Relaxed surfaces of GeBi7Cu8S16 (Pm)

Miller indices refer to the conventional cell with roughly a = 6.2 Å, b = 7.8 Å, c = 14.5 Å, beta = 90.1°. A slab's termination, or an adsorbate's site, needn't be the most stable one. Unless it was free, the lattice is the bulk crystal's, which may come from another functional.

A (001) slab (7 Bi, 8 Cu, 1 Ge and 16 S atoms), relaxed in r2SCAN with the first 16 atoms held:
32
Lattice="6.1925 0 0 0 7.7872 0 0 0 26.8653" pbc="T T F"
Bi 1.413 3.894 10.636
Ge 1.339 0 10.886
S 3.658 0 11.268
S 3.885 3.894 11.289
S 0.648 1.834 12.293
Cu 4.566 1.875 12.256
Cu 4.566 5.912 12.256
S 0.648 5.954 12.293
Cu 1.404 1.936 14.439
S 3.685 1.941 14.365
S 3.685 5.847 14.365
Cu 1.404 5.851 14.439
S 0.69 0 15.507
S 0.708 3.894 15.47
Bi 4.379 0 16.054
Bi 4.407 3.894 16.05
S 5.157 3.894 7.133
S 5.306 0 7.232
Cu 1.109 3.894 7.637
S 2.087 2.004 8.277
S 2.087 5.784 8.277
Cu 1.064 0 8.457
Bi 4.612 1.94 8.848
Bi 4.612 5.847 8.848
Bi 1.5 1.945 18.021
Bi 1.5 5.842 18.021
S 5.183 1.948 18.594
S 5.183 5.839 18.594
Cu 4.225 0 19.078
Cu 4.222 3.894 19.08
S 2.096 0 19.703
S 2.093 3.894 19.704

A (001) slab with H added as an adsorbate (7 Bi, 8 Cu, 1 Ge, 1 H and 16 S atoms), relaxed in r2SCAN with the first 24 atoms held:
33
Lattice="6.1925 0 0 0 7.7872 0 0 0 26.8653" pbc="T T F"
S 2.096 0 5.912
S 2.093 3.894 5.911
Cu 4.225 0 6.537
Cu 4.222 3.894 6.536
S 5.183 1.948 7.022
S 5.183 5.839 7.022
Bi 1.5 1.945 7.594
Bi 1.5 5.842 7.594
Bi 4.379 0 9.562
Bi 4.407 3.894 9.565
S 0.69 0 10.108
S 0.708 3.894 10.146
Cu 1.404 1.936 11.176
Cu 1.404 5.851 11.176
S 3.685 1.941 11.25
S 3.685 5.847 11.25
S 0.648 1.834 13.322
S 0.648 5.954 13.322
Cu 4.566 1.875 13.359
Cu 4.566 5.912 13.359
S 3.658 0 14.348
S 3.885 3.894 14.326
Ge 1.339 0 14.729
Bi 1.413 3.894 14.979
Bi 4.806 1.656 16.678
Bi 4.638 5.649 16.745
Cu 1.053 7.645 17.084
S 2.176 5.679 17.466
S 2.27 1.715 17.769
Cu 1.252 3.712 17.888
S 5.283 3.682 18.383
S 5.361 7.608 18.402
H 2.767 1.499 19.004

A (001) slab with H added as an adsorbate (7 Bi, 8 Cu, 1 Ge, 1 H and 16 S atoms), relaxed in r2SCAN with the first 24 atoms held:
33
Lattice="6.1925 0 0 0 7.7872 0 0 0 26.8653" pbc="T T F"
S 2.096 0 5.912
S 2.093 3.894 5.911
Cu 4.225 0 6.537
Cu 4.222 3.894 6.536
S 5.183 1.948 7.022
S 5.183 5.839 7.022
Bi 1.5 1.945 7.594
Bi 1.5 5.842 7.594
Bi 4.379 0 9.562
Bi 4.407 3.894 9.565
S 0.69 0 10.108
S 0.708 3.894 10.146
Cu 1.404 1.936 11.176
Cu 1.404 5.851 11.176
S 3.685 1.941 11.25
S 3.685 5.847 11.25
S 0.648 1.834 13.322
S 0.648 5.954 13.322
Cu 4.566 1.875 13.359
Cu 4.566 5.912 13.359
S 3.658 0 14.348
S 3.885 3.894 14.326
Ge 1.339 0 14.729
Bi 1.413 3.894 14.979
Bi 4.644 1.932 16.722
Bi 4.646 5.819 16.678
Cu 1.587 0.005 17.035
S 2.316 5.827 17.705
S 2.321 1.937 17.771
Cu 1.292 3.882 17.781
S 5.34 3.889 18.335
S 5.36 7.767 18.532
H 4.136 7.75 19.109

A (001) slab with S added as an adsorbate (7 Bi, 8 Cu, 1 Ge and 17 S atoms), relaxed in r2SCAN with the first 24 atoms held:
33
Lattice="6.1925 0 0 0 7.7872 0 0 0 26.8653" pbc="T T F"
S 2.096 0 5.912
S 2.093 3.894 5.911
Cu 4.225 0 6.537
Cu 4.222 3.894 6.536
S 5.183 1.948 7.022
S 5.183 5.839 7.022
Bi 1.5 1.945 7.594
Bi 1.5 5.842 7.594
Bi 4.379 0 9.562
Bi 4.407 3.894 9.565
S 0.69 0 10.108
S 0.708 3.894 10.146
Cu 1.404 1.936 11.176
Cu 1.404 5.851 11.176
S 3.685 1.941 11.25
S 3.685 5.847 11.25
S 0.648 1.834 13.322
S 0.648 5.954 13.322
Cu 4.566 1.875 13.359
Cu 4.566 5.912 13.359
S 3.658 0 14.348
S 3.885 3.894 14.326
Ge 1.339 0 14.729
Bi 1.413 3.894 14.979
Bi 4.606 1.914 16.712
Bi 4.607 5.871 16.713
Cu 1.046 0 17.134
S 2.083 2.037 17.239
S 2.085 5.75 17.24
S 5.293 7.786 18.348
Cu 1.636 3.895 18.452
S 4.578 3.892 18.682
S 0.021 3.886 19.893

A (001) slab with S added as an adsorbate (7 Bi, 8 Cu, 1 Ge and 17 S atoms), relaxed in r2SCAN with the first 24 atoms held:
33
Lattice="6.1925 0 0 0 7.7872 0 0 0 26.8653" pbc="T T F"
S 2.096 0 5.912
S 2.093 3.894 5.911
Cu 4.225 0 6.537
Cu 4.222 3.894 6.536
S 5.183 1.948 7.022
S 5.183 5.839 7.022
Bi 1.5 1.945 7.594
Bi 1.5 5.842 7.594
Bi 4.379 0 9.562
Bi 4.407 3.894 9.565
S 0.69 0 10.108
S 0.708 3.894 10.146
Cu 1.404 1.936 11.176
Cu 1.404 5.851 11.176
S 3.685 1.941 11.25
S 3.685 5.847 11.25
S 0.648 1.834 13.322
S 0.648 5.954 13.322
Cu 4.566 1.875 13.359
Cu 4.566 5.912 13.359
S 3.658 0 14.348
S 3.885 3.894 14.326
Ge 1.339 0 14.729
Bi 1.413 3.894 14.979
Bi 4.651 6.044 16.658
Cu 1.03 7.727 17.143
S 1.922 2.011 17.249
Bi 4.491 2.274 17.256
S 2.156 5.772 17.283
Cu 1.26 3.898 18.211
S 5.275 0.103 18.346
S 5.63 4.789 19.043
S 4.183 3.383 19.529

A (001) slab with S added as an adsorbate (7 Bi, 8 Cu, 1 Ge and 17 S atoms), relaxed in r2SCAN with the first 24 atoms held:
33
Lattice="6.1925 0 0 0 7.7872 0 0 0 26.8653" pbc="T T F"
S 5.157 3.894 5.883
S 5.306 0 5.982
Cu 1.109 3.894 6.387
S 2.087 2.004 7.027
S 2.087 5.784 7.027
Cu 1.064 0 7.207
Bi 4.612 1.94 7.598
Bi 4.612 5.847 7.598
Bi 1.413 3.894 9.386
Ge 1.339 0 9.636
S 3.658 0 10.018
S 3.885 3.894 10.039
S 0.648 1.834 11.043
Cu 4.566 1.875 11.006
Cu 4.566 5.912 11.006
S 0.648 5.954 11.043
S 3.685 1.941 13.115
S 3.685 5.847 13.115
Cu 1.404 1.936 13.189
Cu 1.404 5.851 13.189
S 0.708 3.894 14.22
S 0.69 0 14.257
Bi 4.379 0 14.804
Bi 4.407 3.894 14.8
Bi 1.535 5.968 16.694
Bi 1.332 2.17 17.19
S 4.978 1.854 17.269
S 5.245 5.766 17.32
Cu 4.175 7.626 17.839
Cu 4.366 3.821 18.074
S 2.039 0.027 18.429
S 2.551 4.683 18.98
S 1.077 3.306 19.457

A (001) slab (7 Bi, 8 Cu, 1 Ge and 16 S atoms), relaxed in HSE06+D4 with the first 24 atoms held:
32
Lattice="6.1925 0 0 0 7.7872 0 0 0 26.8653" pbc="T T F"
S 2.096 0 5.912
S 2.093 3.894 5.911
Cu 4.225 0 6.537
Cu 4.222 3.894 6.536
S 5.183 1.948 7.022
S 5.183 5.839 7.022
Bi 1.5 1.945 7.594
Bi 1.5 5.842 7.594
Bi 4.379 0 9.562
Bi 4.407 3.894 9.565
S 0.69 0 10.108
S 0.708 3.894 10.146
Cu 1.404 1.936 11.176
Cu 1.404 5.851 11.176
S 3.685 1.941 11.25
S 3.685 5.847 11.25
S 0.648 1.834 13.322
S 0.648 5.954 13.322
Cu 4.566 1.875 13.359
Cu 4.566 5.912 13.359
S 3.658 0 14.348
S 3.885 3.894 14.326
Ge 1.339 0 14.729
Bi 1.413 3.894 14.979
Bi 4.619 1.936 16.663
Bi 4.619 5.851 16.663
Cu 1.085 0 17.192
S 2.108 2.016 17.203
S 2.108 5.771 17.203
Cu 1.127 3.894 17.975
S 5.249 0 18.292
S 5.129 3.894 18.358

A (001) slab with H added as an adsorbate (7 Bi, 8 Cu, 1 Ge, 1 H and 16 S atoms), relaxed in HSE06+D4 with the first 24 atoms held:
33
Lattice="6.1925 0 0 0 7.7872 0 0 0 26.8653" pbc="T T F"
S 2.096 0 5.912
S 2.093 3.894 5.911
Cu 4.225 0 6.537
Cu 4.222 3.894 6.536
S 5.183 1.948 7.022
S 5.183 5.839 7.022
Bi 1.5 1.945 7.594
Bi 1.5 5.842 7.594
Bi 4.379 0 9.562
Bi 4.407 3.894 9.565
S 0.69 0 10.108
S 0.708 3.894 10.146
Cu 1.404 1.936 11.176
Cu 1.404 5.851 11.176
S 3.685 1.941 11.25
S 3.685 5.847 11.25
S 0.648 1.834 13.322
S 0.648 5.954 13.322
Cu 4.566 1.875 13.359
Cu 4.566 5.912 13.359
S 3.658 0 14.348
S 3.885 3.894 14.326
Ge 1.339 0 14.729
Bi 1.413 3.894 14.979
Bi 4.793 1.663 16.593
Bi 4.662 5.67 16.631
Cu 1.082 7.647 17.102
S 2.209 5.657 17.294
S 2.323 1.722 17.702
Cu 1.28 3.714 17.915
S 5.27 3.703 18.262
S 5.326 7.625 18.315
H 2.873 1.527 18.915

A (001) slab with S added as an adsorbate (7 Bi, 8 Cu, 1 Ge and 17 S atoms), relaxed in HSE06+D4 with the first 24 atoms held:
33
Lattice="6.1925 0 0 0 7.7872 0 0 0 26.8653" pbc="T T F"
S 2.096 0 5.912
S 2.093 3.894 5.911
Cu 4.225 0 6.537
Cu 4.222 3.894 6.536
S 5.183 1.948 7.022
S 5.183 5.839 7.022
Bi 1.5 1.945 7.594
Bi 1.5 5.842 7.594
Bi 4.379 0 9.562
Bi 4.407 3.894 9.565
S 0.69 0 10.108
S 0.708 3.894 10.146
Cu 1.404 1.936 11.176
Cu 1.404 5.851 11.176
S 3.685 1.941 11.25
S 3.685 5.847 11.25
S 0.648 1.834 13.322
S 0.648 5.954 13.322
Cu 4.566 1.875 13.359
Cu 4.566 5.912 13.359
S 3.658 0 14.348
S 3.885 3.894 14.326
Ge 1.339 0 14.729
Bi 1.413 3.894 14.979
Bi 4.615 1.892 16.599
Bi 4.616 5.896 16.6
S 2.116 2.029 17.121
S 2.117 5.758 17.121
Cu 1.057 0 17.15
S 5.228 0 18.271
Cu 1.689 3.894 18.375
S 4.567 3.894 18.499
S 6.17 3.891 19.735

A (001) slab with S added as an adsorbate (7 Bi, 8 Cu, 1 Ge and 17 S atoms), relaxed in HSE06+D4 with the first 24 atoms held:
33
Lattice="6.1925 0 0 0 7.7872 0 0 0 26.8653" pbc="T T F"
S 2.096 0 5.912
S 2.093 3.894 5.911
Cu 4.225 0 6.537
Cu 4.222 3.894 6.536
S 5.183 1.948 7.022
S 5.183 5.839 7.022
Bi 1.5 1.945 7.594
Bi 1.5 5.842 7.594
Bi 4.379 0 9.562
Bi 4.407 3.894 9.565
S 0.69 0 10.108
S 0.708 3.894 10.146
Cu 1.404 1.936 11.176
Cu 1.404 5.851 11.176
S 3.685 1.941 11.25
S 3.685 5.847 11.25
S 0.648 1.834 13.322
S 0.648 5.954 13.322
Cu 4.566 1.875 13.359
Cu 4.566 5.912 13.359
S 3.658 0 14.348
S 3.885 3.894 14.326
Ge 1.339 0 14.729
Bi 1.413 3.894 14.979
Bi 4.686 5.977 16.534
Bi 4.516 2.089 16.961
S 1.965 1.934 17.087
S 2.215 5.723 17.145
Cu 1.062 7.659 17.173
S 5.222 0.016 18.246
Cu 1.418 3.83 18.177
S 5.636 4.672 18.815
S 4.177 3.269 19.198
